Relaxed structures: I4/mmm TiAl3(101) on P42/mnm SnO2(101)

3 cells of TiAl3(101) on 2 of SnO2(101), with [13-1] along [1-1-1]; the film is strained by +1.5% and +0.1% in the plane and −0.2% along its normal. The learned potential PET-MAD placed the film on the substrate, for up to three pairs of terminations. DFT then relaxed up to 6 Å on each side of the interface, with the rest of the substrate held and the rest of the film rigid, and the same atoms of each slab alone.

The interface (36 Al, 56 O, 28 Sn and 12 Ti atoms), relaxed in r2SCAN+rVV10:
132
Lattice="4.7519 5.7317 0 -4.7519 5.7317 0 0 0 46.08" pbc="T T F"
O 1.494 3.852 6.731
O -3.876 6.72 6.732
O 0.876 6.72 6.732
O 1.494 9.583 6.731
Sn 0.182 5.092 7.605
Sn -2.557 7.959 7.604
Sn 2.195 7.959 7.604
Sn 0.182 10.824 7.605
O -0.911 3.379 8.305
O -1.466 6.245 8.303
O 3.286 6.245 8.303
O -0.911 9.11 8.305
O 1.455 2.027 9.486
O -3.832 4.892 9.487
O 0.92 4.892 9.487
O 1.455 7.759 9.486
Sn -0.032 3.222 10.212
Sn -2.345 6.088 10.212
Sn 2.407 6.088 10.212
Sn -0.032 8.953 10.212
O -0.927 1.568 11.033
O -1.452 4.433 11.031
O 3.3 4.433 11.031
O -0.927 7.299 11.033
O 0.924 3.098 12.06
O -3.3 5.964 12.06
O 1.452 5.964 12.06
O 0.923 8.829 12.06
Sn 0 1.436 12.872
Sn -2.376 4.302 12.872
Sn 2.376 4.302 12.872
Sn 0 7.168 12.872
O -1.452 2.64 13.684
O -0.923 5.506 13.684
O 3.828 5.506 13.684
O -1.452 8.372 13.684
O 0.924 1.306 14.717
O -3.3 4.172 14.717
O 1.452 4.172 14.717
O 0.923 7.037 14.717
Sn 0 5.376 15.529
Sn -2.376 8.242 15.529
Sn 2.376 8.242 15.529
Sn 0 11.107 15.529
O -0.924 3.714 16.341
O -1.452 6.58 16.341
O 3.3 6.58 16.341
O -0.923 9.446 16.341
O 1.452 2.38 17.374
O -3.828 5.246 17.374
O 0.923 5.246 17.374
O 1.452 8.111 17.374
Sn 0 3.584 18.186
Sn -2.376 6.45 18.186
Sn 2.376 6.45 18.186
Sn 0 9.316 18.186
O -0.923 1.922 18.998
O -1.452 4.788 18.998
O 3.299 4.788 18.998
O -0.924 7.654 18.998
O 0.925 3.454 20.034
O -3.323 6.306 20.024
O 1.469 6.331 20.039
O 0.916 9.176 20.031
Sn 0.002 1.795 20.837
Sn -2.38 4.642 20.82
Sn 2.381 4.67 20.842
Sn -0.021 7.514 20.837
O -0.973 5.878 21.6
O -1.437 3.005 21.662
O 3.815 5.899 21.721
O -1.431 8.77 21.673
O 0.914 1.682 22.713
O -3.263 4.501 22.69
O 1.485 4.558 22.691
O 0.812 7.37 22.706
Sn 2.375 2.89 23.531
Sn -0.109 5.623 23.509
Sn -4.674 5.709 23.526
Sn 2.338 8.484 23.49
O 2.461 6.012 25.735
O -0.182 3.273 25.81
O -0.146 7.426 25.847
O -2.084 5.386 26.078
Al 1.532 7.403 26.333
Al -3.824 5.417 26.401
Al 1.384 3.232 26.585
Ti -1.401 3.815 27.04
Ti -1.387 6.987 27.091
Ti 3.132 5.354 27.293
Al 0.484 1.409 28.349
Al 0.521 9.232 28.257
Al 0.572 5.337 28.362
Al 2.466 7.323 29.029
Al 2.539 3.368 29.108
Al -2.239 5.344 29.234
Al -0.303 3.424 29.968
Al -0.292 7.262 29.97
Al 4.404 5.321 30.057
Ti 1.658 5.342 30.855
Ti -3.112 7.261 30.878
Ti 1.639 9.141 30.866
Al -1.15 1.524 31.742
Al -1.142 5.34 31.757
Al -1.143 9.142 31.758
Al 0.829 3.426 32.615
Al -3.922 5.336 32.615
Al 0.83 7.247 32.615
Al -1.947 3.424 33.478
Al 2.805 5.335 33.478
Al -1.947 7.245 33.478
Ti 0.034 1.516 34.352
Ti 0.034 5.337 34.352
Ti 0.034 9.158 34.352
Al 2.021 3.426 35.212
Al -2.731 5.337 35.212
Al 2.021 7.247 35.212
Al -0.763 3.426 36.071
Al 3.989 5.337 36.071
Al -0.763 7.247 36.071
Al 1.213 1.517 36.902
Al 1.213 5.338 36.902
Al 1.213 9.159 36.902
Ti -1.539 5.338 37.838
Ti 3.213 7.248 37.838
Ti -1.539 9.159 37.838
Al 0.339 3.429 38.666
Al -4.413 5.34 38.666
Al 0.339 7.25 38.666
Al -2.722 3.428 39.404
Al 2.03 5.338 39.404
Al -2.722 7.249 39.404

The strained slab of I4/mmm TiAl3(101) alone (36 Al and 12 Ti atoms), relaxed in r2SCAN+rVV10:
48
Lattice="4.7519 5.7317 0 -4.7519 5.7317 0 0 0 25.92" pbc="T T F"
Al 1.358 3.427 6.521
Al -3.394 5.337 6.521
Al 1.358 7.248 6.521
Ti -1.531 3.427 7.293
Ti 3.221 5.337 7.293
Ti -1.531 7.248 7.293
Al 0.463 1.516 8.12
Al 0.463 5.337 8.12
Al 0.463 9.158 8.12
Al 2.466 3.427 9.052
Al -2.286 5.337 9.052
Al 2.466 7.248 9.052
Al -0.321 3.427 9.904
Al -0.321 7.248 9.904
Al -0.321 11.069 9.904
Ti 1.669 5.337 10.796
Ti -3.083 7.248 10.796
Ti 1.669 9.159 10.796
Al -1.103 1.516 11.668
Al -1.103 5.337 11.668
Al -1.103 9.158 11.668
Al 0.876 3.427 12.542
Al -3.876 5.338 12.542
Al 0.876 7.248 12.542
Al -1.9 3.426 13.405
Al 2.852 5.336 13.405
Al -1.9 7.247 13.405
Ti 0.081 1.518 14.279
Ti 0.081 5.339 14.279
Ti 0.081 9.16 14.279
Al 2.068 3.427 15.139
Al -2.684 5.338 15.139
Al 2.068 7.248 15.139
Al -0.716 3.428 15.997
Al 4.036 5.338 15.997
Al -0.716 7.249 15.997
Al 1.26 5.34 16.829
Al -3.492 7.25 16.829
Al 1.26 9.161 16.829
Ti -1.492 5.34 17.765
Ti 3.26 7.25 17.765
Ti -1.492 9.161 17.765
Al 0.386 3.431 18.593
Al -4.366 5.341 18.593
Al 0.386 7.252 18.593
Al -2.675 3.429 19.33
Al 2.077 5.34 19.33
Al -2.675 7.25 19.33

The interface (36 Al, 56 O, 28 Sn and 12 Ti atoms), relaxed in r2SCAN+rVV10:
132
Lattice="4.7519 5.7317 0 -4.7519 5.7317 0 0 0 46.08" pbc="T T F"
O 1.494 3.852 7.102
O -3.876 6.72 7.103
O 0.876 6.72 7.103
O 1.494 9.583 7.102
Sn 0.182 5.092 7.976
Sn -2.557 7.959 7.975
Sn 2.195 7.959 7.975
Sn 0.182 10.824 7.976
O -0.911 3.379 8.676
O -1.466 6.245 8.674
O 3.286 6.245 8.674
O -0.911 9.11 8.676
O 1.455 2.027 9.856
O -3.832 4.892 9.858
O 0.92 4.892 9.858
O 1.455 7.759 9.856
Sn -0.032 3.222 10.583
Sn -2.345 6.088 10.582
Sn 2.407 6.088 10.582
Sn -0.032 8.953 10.583
O -0.927 1.568 11.403
O -1.452 4.433 11.402
O 3.3 4.433 11.402
O -0.927 7.299 11.403
O 0.924 3.098 12.431
O -3.3 5.964 12.431
O 1.452 5.964 12.431
O 0.923 8.829 12.431
Sn 0 1.436 13.243
Sn -2.376 4.302 13.243
Sn 2.376 4.302 13.243
Sn 0 7.168 13.243
O -1.452 2.64 14.055
O -0.923 5.506 14.055
O 3.828 5.506 14.055
O -1.452 8.372 14.055
O 0.924 1.306 15.088
O -3.3 4.172 15.088
O 1.452 4.172 15.088
O 0.923 7.037 15.088
Sn 0 5.376 15.9
Sn -2.376 8.242 15.9
Sn 2.376 8.242 15.9
Sn 0 11.107 15.9
O -0.924 3.714 16.712
O -1.452 6.58 16.712
O 3.3 6.58 16.712
O -0.923 9.446 16.712
O 1.452 2.38 17.745
O -3.828 5.246 17.745
O 0.923 5.246 17.745
O 1.452 8.111 17.745
Sn 0 3.584 18.557
Sn -2.376 6.45 18.557
Sn 2.376 6.45 18.557
Sn 0 9.316 18.557
O -0.923 1.922 19.369
O -1.452 4.788 19.369
O 3.299 4.788 19.369
O -0.924 7.654 19.369
O 0.886 3.43 20.42
O -3.268 6.339 20.43
O 1.428 6.308 20.372
O 0.912 9.21 20.417
Sn -0.024 1.736 21.241
Sn 2.326 4.644 21.176
Sn -2.317 4.665 21.202
Sn -0.005 7.521 21.197
O -1.428 2.987 22.033
O 3.775 5.82 21.972
O -1.534 8.684 22.023
O -0.873 5.875 22.075
O -3.103 4.649 23.044
O 0.902 7.505 23.008
O 1.472 4.572 23.078
O 0.663 1.607 23.221
Sn 2.17 2.791 23.78
Sn -0.189 10.929 23.802
Sn -2.302 2.944 23.881
Sn 0.031 5.881 23.963
O -1.689 6.981 24.749
O -0.747 4.169 24.808
O 3.336 6.365 25.291
O 2.28 3.625 25.772
Al 1.974 5.421 26.017
Al -2.483 6.511 26.296
Al 1.503 8.473 26.306
Al -0.944 4.366 26.62
Al -0.645 1.108 26.831
Al -1.046 8.874 26.97
Ti 1.029 2.971 27.852
Ti -3.797 4.829 27.929
Ti 0.653 6.62 27.894
Al -1.868 2.818 28.671
Al 2.925 4.969 28.7
Al -1.902 6.792 28.823
Al 0.155 1.032 29.601
Al 0.072 4.767 29.611
Al 0.097 8.657 29.622
Al 2.115 2.972 30.474
Al -2.645 4.79 30.454
Al 2.067 6.737 30.469
Ti -0.676 2.905 31.339
Ti -0.677 6.728 31.332
Ti -0.671 10.59 31.331
Al 1.308 4.832 32.225
Al -3.443 6.743 32.225
Al 1.308 8.653 32.225
Al -1.455 4.833 33.093
Al 3.297 6.744 33.093
Al -1.455 8.654 33.093
Al 0.521 2.921 33.955
Al 0.521 6.742 33.955
Al 0.521 10.563 33.955
Ti -2.242 2.923 34.814
Ti 2.51 4.833 34.814
Ti -2.242 6.744 34.814
Al -0.259 1.012 35.695
Al -0.259 4.833 35.695
Al -0.259 8.654 35.695
Al 1.728 2.923 36.525
Al -3.024 4.834 36.525
Al 1.728 6.744 36.525
Al -1.006 2.924 37.461
Al 3.746 4.835 37.461
Al -1.006 6.745 37.461
Ti 0.96 4.834 38.272
Ti -3.792 6.745 38.272
Ti 0.96 8.655 38.272
Al -1.915 4.835 39.058
Al 2.837 6.746 39.058
Al -1.915 8.656 39.058

The strained slab of I4/mmm TiAl3(101) alone (36 Al and 12 Ti atoms), relaxed in r2SCAN+rVV10:
48
Lattice="4.7519 5.7317 0 -4.7519 5.7317 0 0 0 25.92" pbc="T T F"
Al 2.117 4.786 6.528
Al -2.632 6.696 6.528
Al 2.125 8.607 6.528
Al -0.94 4.788 7.241
Al 3.811 6.694 7.241
Al -0.943 8.608 7.241
Ti 0.947 2.875 8.1
Ti -3.804 4.785 8.101
Ti 0.948 6.698 8.101
Al -1.811 2.875 9.054
Al 2.94 4.786 9.054
Al -1.812 6.696 9.054
Al 0.18 0.965 9.871
Al 0.18 4.786 9.871
Al 0.18 8.607 9.871
Al 2.124 2.875 10.749
Al -2.627 4.786 10.749
Al 2.125 6.696 10.749
Ti -0.642 2.875 11.624
Ti -0.642 6.697 11.624
Ti -0.642 10.518 11.624
Al 1.331 4.785 12.505
Al -3.421 6.696 12.505
Al 1.331 8.607 12.505
Al -1.432 4.787 13.372
Al 3.32 6.697 13.372
Al -1.432 8.608 13.372
Al 0.544 2.875 14.235
Al 0.544 6.696 14.235
Al 0.544 10.517 14.235
Ti -2.219 2.876 15.094
Ti 2.533 4.787 15.094
Ti -2.219 6.697 15.094
Al -0.236 0.965 15.975
Al -0.236 4.787 15.975
Al -0.236 8.608 15.975
Al 1.75 2.876 16.805
Al -3.002 4.787 16.805
Al 1.75 6.698 16.805
Al -0.983 2.877 17.741
Al 3.769 4.788 17.741
Al -0.983 6.699 17.741
Ti 0.983 4.787 18.552
Ti -3.769 6.698 18.552
Ti 0.983 8.608 18.552
Al -1.892 4.789 19.338
Al 2.86 6.699 19.338
Al -1.892 8.61 19.338
